Relaxed crystal structures

NaLiZn3O4 (Cm), relaxed in r2SCAN:
{"group": "Cm", "cell": {"a": 10.713, "b": 3.242, "c": 7.79, "beta": 130.82}, "sites": [["Na", "2a", 0, 0, 0], ["Li", "2a", 0.4352, 0, 0.649], ["Zn", "2a", 0.1688, 0, 0.808], ["Zn", "2a", 0.7023, 0, 0.487], ["Zn", "2a", 0.8806, 0, 0.2467], ["O", "2a", 0.2734, 0, 0.6826], ["O", "2a", 0.4768, 0, 0.2126], ["O", "2a", 0.6543, 0, 0.9408], ["O", "2a", 0.9038, 0, 0.5124]]}

Zn2(PO4)(OH) (P-1), relaxed in r2SCAN:
{"group": "P-1", "cell": {"a": 5.543, "b": 5.688, "c": 6.478, "alpha": 77.3, "beta": 77.46, "gamma": 87.02}, "sites": [["Zn", "2i", 0.0283, 0.2376, 0.3101], ["Zn", "2i", 0.3858, 0.7488, 0.0073], ["H", "2i", 0.4342, 0.4052, 0.3231], ["P", "2i", 0.1636, 0.2509, 0.7756], ["O", "2i", 0.0298, 0.7479, 0.0125], ["O", "2i", 0.0567, 0.1139, 0.6345], ["O", "2i", 0.2251, 0.5091, 0.6505], ["O", "2i", 0.3602, 0.3888, 0.2039], ["O", "2i", 0.3996, 0.1198, 0.8335]]}
